Relaxed structures from a DFT study of interstitial O at the coincidence interface of C54 TiSi2(001) with Si-terminated 3C-SiC(111)

They can include metastable forms and reference structures, such as a clean host or a free molecule. Learned potentials proposed many of the starting structures, and made any amorphous part.

A slab (C28OSi70Ti21, net moment 1 μB), relaxed in r2SCAN with the first 23 atoms held:
120
Lattice="7.1153 4.1324 0 -7.1577 4.1324 0 0 0 36.32" pbc="T T F"
Si 2.013 2.316 14.02
Si -1.06 2.913 13.993
Si 0.956 5.28 13.977
Si -2.12 5.855 14.02
Si -0.066 8.226 14.012
Si -4.133 3.515 14.056
Si 4.022 4.667 14.057
C -3.802 5.279 14.547
C 0.277 1.771 14.618
C -0.731 4.649 14.614
C -2.76 2.281 14.693
C 5.426 3.492 14.686
C 2.333 4.121 14.692
C 1.263 7.054 14.693
Ti -1.344 1.059 16.422
Si 0.933 2.021 16.514
Si -1.376 4.418 16.481
Ti 0.907 5.341 16.52
Si -3.173 2.805 16.6
Si 2.775 3.618 16.587
Si -6.112 3.726 16.58
Si -1.448 6.82 16.588
Ti -3.806 5.271 16.728
O -2.542 3.478 5.317
Si -0.058 8.236 6.426
Si 1.984 2.323 6.461
Si -1.325 3 6.508
Si -3.847 3.481 6.508
Si 0.976 5.249 6.463
Si -2.087 5.899 6.477
Si 4.045 4.682 6.587
C 1.398 7.063 6.941
C 0.211 1.792 6.954
C 5.425 3.507 7.113
C 2.329 4.076 7.103
C -0.745 4.697 7.09
C -3.788 5.278 7.082
C -2.775 2.231 7.355
Si 0.267 1.747 8.938
Si 1.333 7.049 8.929
Si 5.405 3.502 8.998
Si 2.325 4.087 8.999
Si -0.736 4.687 8.987
Si -3.792 5.28 8.982
Si -2.763 2.289 9.145
C 3.699 2.913 9.612
C 0.618 3.5 9.598
C -2.435 4.102 9.642
C -5.502 4.694 9.564
C -0.372 6.458 9.579
C -1.377 1.12 9.661
C 2.636 5.848 9.656
Si -1.384 1.126 11.529
Si 3.695 2.91 11.507
Si 0.619 3.488 11.492
Si -2.438 4.105 11.522
Si -5.492 4.687 11.489
Si 2.652 5.857 11.529
Si -0.392 6.461 11.486
C 1.985 2.333 12.111
C -1.085 2.905 12.118
C -4.137 3.488 12.137
C 0.955 5.265 12.122
C -2.082 5.879 12.119
C -0.061 8.223 12.129
C 4.028 4.673 12.154
Ti -0.229 3.204 18.558
Si -0.165 0.467 18.717
Si -2.611 1.714 18.68
Ti -4.899 3.179 18.683
Ti 4.455 3.221 18.679
Si 2.185 4.675 18.694
Si -0.289 5.941 18.739
Si 2.101 1.778 18.828
Si -2.561 4.632 18.83
Si -0.263 1.815 20.803
Ti -2.599 3.168 20.85
Si -0.192 4.582 20.807
Ti 2.149 3.232 20.854
Si -4.969 4.566 20.863
Si 4.582 4.584 20.863
Si 2.091 5.945 20.859
Si -2.635 5.971 20.866
Ti -0.245 7.336 20.861
Ti 0.971 1.141 22.968
Si -1.362 2.542 22.978
Si 3.366 2.525 22.975
Si -3.821 3.869 22.986
Si 0.919 3.872 22.978
Si 5.689 3.871 22.978
Ti -1.416 5.257 22.973
Ti 3.335 5.272 22.991
Si 0.989 6.661 22.976
Ti -1.405 1.128 25.099
Si -3.752 2.538 25.136
Si 0.981 2.55 25.099
Si -6.198 3.855 25.096
Si -1.465 3.859 25.127
Si 3.32 3.869 25.092
Ti -3.786 5.275 25.107
Ti 0.94 5.273 25.116
Si -1.382 6.651 25.115
Si -0.077 0.601 27.163
Si 2.106 1.798 27.226
Ti 4.488 3.135 27.209
Si 2.126 4.554 27.215
Si -2.596 1.732 27.265
Ti -4.968 3.207 27.317
Ti -0.239 3.209 27.299
Si -2.604 4.586 27.294
Si -0.326 5.884 27.257
Si 0.171 7.462 29.084
Si -4.214 4.896 29.258
Si 2.446 5.724 29.262
Ti -2.44 3.019 29.393
Ti 2.241 3.198 29.379
Ti -1.843 5.941 29.422
Si -0.095 1.804 29.497
Si 4.682 4.488 29.455
Si -0.055 4.173 29.825

A slab (C28OSi70Ti21, net moment 1 μB), relaxed in r2SCAN with the first 23 atoms held:
120
Lattice="7.1153 4.1324 0 -7.1577 4.1324 0 0 0 36.32" pbc="T T F"
Si 2.013 2.316 14.02
Si -1.06 2.913 13.993
Si 0.956 5.28 13.977
Si -2.12 5.855 14.02
Si -0.066 8.226 14.012
Si -4.133 3.515 14.056
Si 4.022 4.667 14.057
C -3.802 5.279 14.547
C 0.277 1.771 14.618
C -0.731 4.649 14.614
C -2.76 2.281 14.693
C 5.426 3.492 14.686
C 2.333 4.121 14.692
C 1.263 7.054 14.693
Ti -1.344 1.059 16.422
Si 0.933 2.021 16.514
Si -1.376 4.418 16.481
Ti 0.907 5.341 16.52
Si -3.173 2.805 16.6
Si 2.775 3.618 16.587
Si -6.112 3.726 16.58
Si -1.448 6.82 16.588
Ti -3.806 5.271 16.728
Si 2.006 2.318 6.502
Si -1.057 2.916 6.504
Si -4.112 3.499 6.5
Si 4.035 4.677 6.502
Si 0.969 5.273 6.504
Si -2.089 5.854 6.5
Si -0.063 8.226 6.503
C 0.304 1.733 7.103
C -2.753 2.316 7.102
C 5.397 3.494 7.097
C 2.332 4.092 7.099
C -0.728 4.682 7.11
C -3.79 5.271 7.101
C 1.302 7.045 7.101
Si 0.304 1.729 9.001
Si -2.756 2.318 8.999
Si 5.394 3.498 8.995
Si 2.331 4.09 8.997
Si -0.733 4.682 9.002
Si -3.791 5.273 8.999
Si 1.302 7.043 9
C -1.395 1.134 9.616
C 3.695 2.912 9.617
C 0.629 3.502 9.614
C -2.433 4.091 9.619
C -5.487 4.681 9.621
C 2.664 5.857 9.62
C -0.396 6.454 9.614
Si -1.398 1.134 11.506
Si 3.695 2.909 11.511
Si 0.625 3.494 11.5
Si -2.439 4.093 11.512
Si -5.484 4.683 11.516
Si 2.671 5.859 11.511
Si -0.405 6.46 11.501
C 1.986 2.336 12.121
C -1.083 2.905 12.113
C -4.131 3.482 12.143
C 0.964 5.272 12.117
C -2.089 5.869 12.121
C -0.07 8.229 12.126
C 4.029 4.672 12.152
Ti -0.23 3.204 18.558
Si -0.165 0.467 18.716
Si -2.61 1.714 18.679
Ti -4.898 3.18 18.685
Ti 4.455 3.222 18.678
Si 2.185 4.675 18.694
Si -0.288 5.942 18.739
Si 2.1 1.78 18.829
Si -2.56 4.634 18.83
Si -0.262 1.816 20.803
Ti -2.598 3.169 20.847
Si -0.19 4.583 20.808
Ti 2.149 3.234 20.857
Si -4.971 4.568 20.866
Si 4.583 4.584 20.861
Si 2.091 5.946 20.861
Si -2.634 5.974 20.865
Ti -0.242 7.337 20.862
Ti 0.969 1.141 22.972
Si -1.361 2.547 22.973
Si 3.367 2.525 22.975
Si -3.819 3.869 22.984
Si 0.92 3.873 22.987
Si 5.69 3.873 22.972
Ti -1.415 5.257 22.972
Ti 3.338 5.271 22.989
Si 0.988 6.657 22.983
Ti -1.398 1.131 25.09
Si -3.748 2.539 25.133
Si 0.983 2.549 25.108
Si -6.197 3.853 25.101
Si -1.469 3.862 25.127
Si 3.325 3.867 25.089
Ti -3.792 5.275 25.106
Ti 0.951 5.27 25.133
Si -1.379 6.654 25.102
Si -0.111 0.578 27.186
Si -2.613 1.721 27.249
Si 2.109 1.797 27.234
Ti 4.522 3.151 27.198
Si 2.156 4.533 27.233
Ti -4.977 3.194 27.308
Ti -0.256 3.19 27.311
Si -2.633 4.596 27.285
Si -0.35 5.862 27.255
Si 0.203 7.375 29.091
Ti -2.466 3.037 29.342
Si -4.251 4.88 29.284
Si 2.419 5.731 29.287
Ti 2.222 3.18 29.43
Ti -1.906 5.937 29.435
Si 0.037 1.724 29.474
Si 4.558 4.426 29.486
Si 0.006 4.321 29.728
O -1.513 1.458 30.294

A slab (C28OSi70Ti21, net moment 1 μB), relaxed in r2SCAN with the first 23 atoms held:
120
Lattice="7.1153 4.1324 0 -7.1577 4.1324 0 0 0 36.32" pbc="T T F"
Si 2.013 2.316 14.02
Si -1.06 2.913 13.993
Si 0.956 5.28 13.977
Si -2.12 5.855 14.02
Si -0.066 8.226 14.012
Si -4.133 3.515 14.056
Si 4.022 4.667 14.057
C -3.802 5.279 14.547
C 0.277 1.771 14.618
C -0.731 4.649 14.614
C -2.76 2.281 14.693
C 5.426 3.492 14.686
C 2.333 4.121 14.692
C 1.263 7.054 14.693
Ti -1.344 1.059 16.422
Si 0.933 2.021 16.514
Si -1.376 4.418 16.481
Ti 0.907 5.341 16.52
Si -3.173 2.805 16.6
Si 2.775 3.618 16.587
Si -6.112 3.726 16.58
Si -1.448 6.82 16.588
Ti -3.806 5.271 16.728
O -1.115 2.925 4.809
Si -1.054 2.928 6.355
Si 1.974 2.323 6.485
Si 7.077 4.127 6.487
Si 4.031 4.679 6.481
Si 0.949 5.25 6.489
Si -2.06 5.853 6.483
Si -4.097 3.489 6.815
C 0.291 1.743 7.106
C -2.748 2.314 7.11
C 5.392 3.499 7.095
C 2.328 4.086 7.09
C -0.731 4.675 7.116
C -3.786 5.266 7.068
C 1.305 7.049 7.067
Si 0.303 1.732 8.984
Si -2.751 2.311 9.018
Si 5.394 3.5 8.983
Si 2.322 4.087 8.985
Si -0.73 4.68 8.986
Si -3.788 5.273 9.013
Si 1.299 7.043 9.014
C -1.393 1.132 9.618
C 3.695 2.912 9.609
C 0.627 3.502 9.615
C -2.43 4.092 9.625
C -5.488 4.684 9.623
C 2.662 5.852 9.624
C -0.397 6.455 9.608
Si -1.398 1.135 11.507
Si 3.694 2.908 11.509
Si 0.624 3.494 11.497
Si -2.437 4.093 11.515
Si -5.485 4.685 11.518
Si 2.668 5.856 11.515
Si -0.403 6.461 11.499
C 1.986 2.336 12.121
C -1.083 2.904 12.114
C -4.131 3.482 12.143
C 0.962 5.272 12.118
C -2.089 5.871 12.119
C -0.07 8.229 12.125
C 4.029 4.67 12.15
Ti -0.23 3.203 18.558
Si -0.166 0.467 18.717
Si -2.612 1.713 18.68
Ti -4.9 3.178 18.683
Ti 4.454 3.22 18.679
Si 2.184 4.674 18.694
Si -0.289 5.94 18.739
Si 2.1 1.777 18.828
Si -2.561 4.631 18.83
Si -0.265 1.814 20.803
Si -0.194 4.581 20.808
Ti -2.601 3.167 20.85
Ti 2.148 3.231 20.854
Si -4.971 4.565 20.863
Si 4.581 4.583 20.863
Si 2.089 5.944 20.858
Si -2.636 5.97 20.866
Ti -0.246 7.335 20.861
Ti 0.968 1.139 22.968
Si -1.364 2.54 22.978
Si 3.364 2.523 22.975
Si -3.823 3.867 22.986
Si 0.917 3.87 22.978
Si 5.687 3.869 22.978
Ti -1.418 5.255 22.973
Ti 3.333 5.27 22.991
Si 0.987 6.659 22.976
Ti -1.408 1.126 25.099
Si -3.755 2.536 25.136
Si 0.979 2.548 25.098
Si -6.2 3.853 25.095
Si -1.467 3.857 25.127
Si 3.318 3.867 25.092
Ti -3.789 5.273 25.107
Ti 0.938 5.271 25.116
Si -1.384 6.649 25.115
Si -0.079 0.599 27.163
Si 2.103 1.795 27.226
Ti 4.485 3.132 27.209
Si 2.123 4.552 27.215
Si -2.598 1.73 27.265
Ti -4.97 3.205 27.317
Ti -0.242 3.206 27.299
Si -2.606 4.584 27.294
Si -0.328 5.882 27.257
Si 0.17 7.461 29.085
Si -4.216 4.894 29.258
Si 2.446 5.721 29.261
Ti -2.442 3.017 29.392
Ti 2.239 3.196 29.378
Ti -1.845 5.94 29.422
Si -0.096 1.802 29.497
Si 4.681 4.486 29.456
Si -0.056 4.171 29.824

A slab (C28OSi70Ti21, net moment 1 μB), relaxed in r2SCAN with the first 23 atoms held:
120
Lattice="7.1153 4.1324 0 -7.1577 4.1324 0 0 0 36.32" pbc="T T F"
Si 2.013 2.316 14.02
Si -1.06 2.913 13.993
Si 0.956 5.28 13.977
Si -2.12 5.855 14.02
Si -0.066 8.226 14.012
Si -4.133 3.515 14.056
Si 4.022 4.667 14.057
C -3.802 5.279 14.547
C 0.277 1.771 14.618
C -0.731 4.649 14.614
C -2.76 2.281 14.693
C 5.426 3.492 14.686
C 2.333 4.121 14.692
C 1.263 7.054 14.693
Ti -1.344 1.059 16.422
Si 0.933 2.021 16.514
Si -1.376 4.418 16.481
Ti 0.907 5.341 16.52
Si -3.173 2.805 16.6
Si 2.775 3.618 16.587
Si -6.112 3.726 16.58
Si -1.448 6.82 16.588
Ti -3.806 5.271 16.728
O 3.582 2.297 5.316
Si -1.049 2.924 6.427
Si 2.278 2.3 6.508
Si 4.04 4.719 6.481
Si 0.952 5.276 6.462
Si -2.358 5.952 6.506
Si -0.054 8.2 6.464
Si -4.101 3.503 6.587
C 0.407 1.75 6.941
C -0.822 4.746 6.951
C -2.722 2.327 7.117
C 5.382 3.515 7.09
C 2.338 4.096 7.082
C 1.3 7.028 7.106
C -3.808 5.184 7.355
Si 0.339 1.735 8.93
Si -0.768 4.702 8.935
Si -2.741 2.322 9.002
Si 5.392 3.504 8.987
Si 2.334 4.096 8.982
Si 1.298 7.04 9.003
Si -3.796 5.243 9.145
C -1.368 1.141 9.584
C 3.696 2.922 9.643
C 0.616 3.517 9.555
C 2.67 5.858 9.616
C -0.405 6.451 9.599
C -2.411 4.077 9.663
C -5.512 4.674 9.659
Si -1.384 1.136 11.493
Si 3.696 2.921 11.522
Si 0.618 3.498 11.473
Si -2.423 4.085 11.533
Si -5.502 4.682 11.534
Si 2.673 5.861 11.508
Si -0.409 6.454 11.493
C 1.981 2.342 12.115
C -1.073 2.899 12.116
C -4.131 3.483 12.145
C 0.963 5.271 12.108
C -2.089 5.87 12.126
C -0.078 8.222 12.131
C 4.037 4.681 12.15
Ti -0.23 3.203 18.558
Si -0.165 0.467 18.717
Si -2.611 1.713 18.68
Ti -4.9 3.179 18.683
Ti 4.455 3.221 18.679
Si 2.185 4.675 18.694
Si -0.289 5.941 18.739
Si 2.101 1.777 18.828
Si -2.561 4.631 18.831
Si -0.265 1.815 20.802
Si -0.194 4.581 20.808
Ti -2.6 3.168 20.85
Ti 2.148 3.232 20.854
Si -4.971 4.565 20.863
Si 4.581 4.584 20.863
Si 2.09 5.944 20.859
Si -2.636 5.971 20.866
Ti -0.246 7.336 20.861
Ti 0.969 1.14 22.968
Si -1.363 2.541 22.978
Si 3.364 2.523 22.975
Si -3.823 3.868 22.986
Si 0.917 3.87 22.978
Si 5.687 3.87 22.978
Ti -1.418 5.256 22.973
Ti 3.333 5.271 22.991
Si 0.988 6.66 22.976
Ti -1.408 1.126 25.1
Si -3.755 2.537 25.137
Si 0.979 2.548 25.098
Si -6.201 3.854 25.095
Si -1.468 3.858 25.127
Si 3.317 3.867 25.092
Ti -3.789 5.274 25.107
Ti 0.937 5.271 25.116
Si -1.384 6.649 25.115
Si -0.079 0.601 27.162
Si 2.104 1.797 27.226
Ti 4.486 3.133 27.21
Si 2.123 4.552 27.215
Si -2.598 1.732 27.264
Ti -4.972 3.206 27.317
Ti -0.242 3.207 27.298
Si -2.607 4.584 27.295
Si -0.33 5.882 27.258
Si 0.164 7.463 29.083
Si -4.218 4.893 29.258
Si 2.446 5.723 29.261
Ti -2.441 3.017 29.392
Ti 2.239 3.196 29.379
Ti -1.849 5.941 29.424
Si -0.095 1.804 29.496
Si 4.679 4.485 29.458
Si -0.056 4.174 29.822

A slab (C28OSi70Ti21, net moment 7 μB), relaxed in r2SCAN with the first 23 atoms held:
120
Lattice="7.1153 4.1324 0 -7.1577 4.1324 0 0 0 36.32" pbc="T T F"
Si 2.013 2.316 14.02
Si -1.06 2.913 13.993
Si 0.956 5.28 13.977
Si -2.12 5.855 14.02
Si -0.066 8.226 14.012
Si -4.133 3.515 14.056
Si 4.022 4.667 14.057
C -3.802 5.279 14.547
C 0.277 1.771 14.618
C -0.731 4.649 14.614
C -2.76 2.281 14.693
C 5.426 3.492 14.686
C 2.333 4.121 14.692
C 1.263 7.054 14.693
Ti -1.344 1.059 16.422
Si 0.933 2.021 16.514
Si -1.376 4.418 16.481
Ti 0.907 5.341 16.52
Si -3.173 2.805 16.6
Si 2.775 3.618 16.587
Si -6.112 3.726 16.58
Si -1.448 6.82 16.588
Ti -3.806 5.271 16.728
Si 2.005 2.319 6.497
Si -1.055 2.909 6.499
Si -4.116 3.5 6.497
Si 4.033 4.681 6.497
Si 0.972 5.271 6.498
Si -2.091 5.861 6.495
Si -0.061 8.222 6.499
C 0.308 1.728 7.105
C -2.754 2.319 7.103
C 5.396 3.499 7.1
C 2.334 4.09 7.102
C -0.729 4.681 7.101
C -3.789 5.272 7.102
C 1.302 7.042 7.105
Si 0.305 1.727 9.002
Si -2.756 2.319 8.999
Si 5.393 3.499 8.996
Si 2.332 4.089 8.998
Si -0.733 4.682 8.997
Si -3.791 5.272 8.999
Si 1.302 7.042 9.001
C -1.395 1.135 9.617
C 3.696 2.911 9.618
C 0.629 3.503 9.613
C -2.432 4.092 9.618
C -5.486 4.681 9.623
C 2.665 5.856 9.621
C -0.397 6.453 9.613
Si -1.398 1.135 11.507
Si 3.695 2.909 11.511
Si 0.625 3.495 11.499
Si -2.438 4.093 11.511
Si -5.484 4.683 11.517
Si 2.671 5.859 11.512
Si -0.405 6.46 11.5
C 1.986 2.336 12.121
C -1.083 2.905 12.113
C -4.13 3.482 12.143
C 0.964 5.272 12.117
C -2.089 5.869 12.121
C -0.07 8.229 12.125
C 4.029 4.672 12.152
Ti -0.23 3.202 18.559
Si -0.166 0.465 18.716
Si -2.612 1.712 18.68
Ti -4.899 3.177 18.683
Ti 4.454 3.22 18.678
Si 2.184 4.674 18.694
Si -0.287 5.94 18.739
Si 2.1 1.778 18.829
Si -2.561 4.632 18.829
Si -0.261 1.812 20.803
Ti -2.598 3.168 20.846
Si -0.19 4.58 20.808
Ti 2.149 3.231 20.856
Si -4.971 4.565 20.864
Si 4.584 4.583 20.861
Si 2.092 5.945 20.862
Si -2.638 5.973 20.866
Ti -0.243 7.333 20.863
Ti 0.968 1.131 22.972
Si -1.362 2.55 22.975
Si 3.365 2.524 22.978
Si -3.821 3.871 22.978
Si 0.92 3.869 22.989
Si 5.689 3.865 22.976
Ti -1.419 5.256 22.969
Ti 3.339 5.269 22.99
Si 0.985 6.647 22.987
Ti -1.404 1.136 25.079
Si -3.777 2.542 25.123
Si 1 2.536 25.099
Si -6.206 3.845 25.108
Si -1.483 3.871 25.12
Si 3.328 3.864 25.097
Ti -3.795 5.272 25.111
Ti 0.945 5.256 25.143
Si -1.379 6.646 25.108
Si -0.105 0.612 27.163
Si -2.62 1.806 27.194
Ti 4.565 3.197 27.208
Si 2.141 1.803 27.257
Ti -5.02 3.176 27.311
Ti -0.236 3.187 27.256
Si 2.19 4.532 27.259
Si -2.652 4.622 27.334
Si -0.386 5.811 27.292
Si 0.004 7.44 29.054
Si -4.431 4.772 29.296
Si 2.264 5.756 29.335
Ti -2.546 3.039 29.376
Si 4.506 4.582 29.426
Si -0.196 1.846 29.502
Ti 2.222 3.155 29.492
Ti -2.183 6.093 29.593
Si -0.178 4.276 29.666
O 4.038 3.392 30.581

A slab (C28OSi70Ti21, net moment 7 μB), relaxed in r2SCAN with the first 23 atoms held:
120
Lattice="7.1153 4.1324 0 -7.1577 4.1324 0 0 0 36.32" pbc="T T F"
Si 2.013 2.316 14.02
Si -1.06 2.913 13.993
Si 0.956 5.28 13.977
Si -2.12 5.855 14.02
Si -0.066 8.226 14.012
Si -4.133 3.515 14.056
Si 4.022 4.667 14.057
C -3.802 5.279 14.547
C 0.277 1.771 14.618
C -0.731 4.649 14.614
C -2.76 2.281 14.693
C 5.426 3.492 14.686
C 2.333 4.121 14.692
C 1.263 7.054 14.693
Ti -1.344 1.059 16.422
Si 0.933 2.021 16.514
Si -1.376 4.418 16.481
Ti 0.907 5.341 16.52
Si -3.173 2.805 16.6
Si 2.775 3.618 16.587
Si -6.112 3.726 16.58
Si -1.448 6.82 16.588
Ti -3.806 5.271 16.728
Si 2.005 2.319 6.497
Si -1.055 2.909 6.499
Si -4.116 3.5 6.497
Si 4.033 4.681 6.497
Si 0.972 5.271 6.498
Si -2.091 5.861 6.495
Si -0.061 8.222 6.499
C 0.308 1.728 7.105
C -2.754 2.319 7.103
C 5.396 3.499 7.1
C 2.334 4.09 7.102
C -0.729 4.681 7.101
C -3.789 5.272 7.102
C 1.302 7.042 7.105
Si 0.305 1.727 9.002
Si -2.756 2.319 8.999
Si 5.393 3.499 8.996
Si 2.332 4.089 8.998
Si -0.733 4.682 8.997
Si -3.791 5.272 8.999
Si 1.302 7.042 9.001
C -1.395 1.135 9.617
C 3.696 2.911 9.618
C 0.629 3.503 9.613
C -2.432 4.092 9.618
C -5.486 4.681 9.623
C 2.664 5.856 9.621
C -0.397 6.453 9.613
Si -1.398 1.135 11.507
Si 3.695 2.909 11.511
Si 0.625 3.494 11.499
Si -2.438 4.093 11.511
Si -5.484 4.683 11.517
Si 2.671 5.859 11.512
Si -0.405 6.46 11.5
C 1.986 2.336 12.121
C -1.083 2.905 12.113
C -4.13 3.482 12.143
C 0.964 5.272 12.117
C -2.089 5.869 12.121
C -0.07 8.229 12.125
C 4.029 4.672 12.152
Ti -0.23 3.204 18.558
Si -0.165 0.466 18.716
Si -2.61 1.713 18.679
Ti -4.899 3.18 18.685
Ti 4.455 3.222 18.678
Si 2.185 4.675 18.694
Si -0.288 5.941 18.739
Si 2.1 1.78 18.829
Si -2.56 4.634 18.83
Si -0.262 1.815 20.803
Ti -2.599 3.169 20.847
Si -0.19 4.583 20.808
Ti 2.149 3.233 20.857
Si -4.971 4.568 20.866
Si 4.583 4.584 20.861
Si 2.091 5.946 20.861
Si -2.635 5.974 20.865
Ti -0.242 7.336 20.862
Ti 0.968 1.141 22.972
Si -1.361 2.546 22.973
Si 3.366 2.524 22.975
Si -3.82 3.869 22.983
Si 0.919 3.872 22.987
Si 5.69 3.872 22.972
Ti -1.416 5.256 22.972
Ti 3.338 5.271 22.989
Si 0.987 6.656 22.983
Ti -1.399 1.131 25.09
Si -3.748 2.538 25.132
Si 0.982 2.548 25.108
Si -6.198 3.853 25.1
Si -1.47 3.861 25.127
Si 3.324 3.866 25.089
Ti -3.793 5.274 25.106
Ti 0.95 5.269 25.133
Si -1.379 6.653 25.101
Si -0.111 0.577 27.185
Si -2.614 1.72 27.248
Si 2.109 1.796 27.233
Ti 4.521 3.15 27.198
Si 2.156 4.532 27.233
Ti -4.978 3.193 27.308
Ti -0.256 3.188 27.311
Si -2.634 4.595 27.285
Si -0.351 5.861 27.254
Si 0.202 7.374 29.09
Ti -2.467 3.036 29.342
Si -4.253 4.878 29.284
Si 2.416 5.731 29.288
Ti 2.221 3.179 29.429
Ti -1.908 5.937 29.434
Si 0.036 1.723 29.474
Si 4.556 4.426 29.483
Si 0.005 4.321 29.727
O -1.514 1.456 30.294

A slab (C28OSi70Ti21, net moment 5 μB), relaxed in r2SCAN with the first 23 atoms held:
120
Lattice="7.1153 4.1324 0 -7.1577 4.1324 0 0 0 36.32" pbc="T T F"
Si 2.013 2.316 14.02
Si -1.06 2.913 13.993
Si 0.956 5.28 13.977
Si -2.12 5.855 14.02
Si -0.066 8.226 14.012
Si -4.133 3.515 14.056
Si 4.022 4.667 14.057
C -3.802 5.279 14.547
C 0.277 1.771 14.618
C -0.731 4.649 14.614
C -2.76 2.281 14.693
C 5.426 3.492 14.686
C 2.333 4.121 14.692
C 1.263 7.054 14.693
Ti -1.344 1.059 16.422
Si 0.933 2.021 16.514
Si -1.376 4.418 16.481
Ti 0.907 5.341 16.52
Si -3.173 2.805 16.6
Si 2.775 3.618 16.587
Si -6.112 3.726 16.58
Si -1.448 6.82 16.588
Ti -3.806 5.271 16.728
O -2.896 4.498 5.317
Si -0.059 8.213 6.428
Si -1.023 2.885 6.48
Si -3.912 3.685 6.508
Si 4.009 4.681 6.459
Si 0.984 5.287 6.464
Si -2.245 5.633 6.505
Si 1.996 2.313 6.582
C 5.364 3.4 6.942
C 1.4 7.094 6.954
C 0.297 1.696 7.121
C -2.734 2.324 7.087
C 2.321 4.103 7.109
C -0.725 4.676 7.082
C -3.86 5.335 7.349
Si 5.382 3.466 8.926
Si 1.335 7.064 8.939
Si 0.299 1.714 9.006
Si -2.752 2.319 8.986
Si 2.331 4.097 9.003
Si -0.728 4.678 8.981
Si -3.816 5.295 9.141
C -1.406 1.111 9.583
C 0.626 3.498 9.608
C -2.424 4.09 9.64
C 2.666 5.868 9.606
C -0.378 6.459 9.557
C 3.701 2.939 9.654
C -5.51 4.672 9.667
Si -1.404 1.123 11.492
Si 3.702 2.926 11.529
Si 0.625 3.493 11.496
Si -2.429 4.086 11.521
Si -5.499 4.675 11.539
Si 2.668 5.866 11.505
Si -0.399 6.464 11.474
C 1.987 2.337 12.123
C -1.079 2.894 12.11
C -4.13 3.483 12.149
C 0.963 5.274 12.108
C -2.082 5.872 12.115
C -0.081 8.224 12.129
C 4.027 4.683 12.158
Ti -0.23 3.203 18.558
Si -0.165 0.467 18.717
Si -2.611 1.713 18.68
Ti -4.899 3.178 18.683
Ti 4.455 3.22 18.679
Si 2.184 4.674 18.694
Si -0.289 5.941 18.739
Si 2.101 1.777 18.828
Si -2.561 4.631 18.83
Si -0.264 1.815 20.803
Ti -2.6 3.167 20.85
Si -0.194 4.581 20.808
Ti 2.148 3.231 20.854
Si -4.971 4.565 20.863
Si 4.581 4.583 20.863
Si 2.09 5.944 20.858
Si -2.636 5.97 20.866
Ti -0.246 7.335 20.861
Ti 0.969 1.139 22.968
Si -1.363 2.541 22.978
Si 3.364 2.523 22.975
Si -3.822 3.867 22.986
Si 0.917 3.87 22.978
Si 5.687 3.87 22.978
Ti -1.418 5.256 22.973
Ti 3.334 5.27 22.991
Si 0.988 6.659 22.976
Ti -1.407 1.126 25.1
Si -3.755 2.537 25.136
Si 0.979 2.548 25.098
Si -6.2 3.853 25.095
Si -1.467 3.858 25.127
Si 3.318 3.867 25.092
Ti -3.789 5.273 25.107
Ti 0.938 5.271 25.116
Si -1.384 6.649 25.115
Si -0.078 0.599 27.163
Si 2.103 1.796 27.226
Ti 4.486 3.133 27.209
Si 2.123 4.552 27.214
Si -2.598 1.73 27.265
Ti -4.971 3.205 27.317
Ti -0.242 3.207 27.299
Si -2.607 4.584 27.294
Si -0.329 5.882 27.257
Si 0.168 7.461 29.084
Si -4.217 4.894 29.258
Si 2.444 5.722 29.261
Ti -2.443 3.017 29.393
Ti 2.238 3.196 29.378
Ti -1.846 5.94 29.422
Si -0.097 1.802 29.497
Si 4.679 4.486 29.456
Si -0.057 4.171 29.826
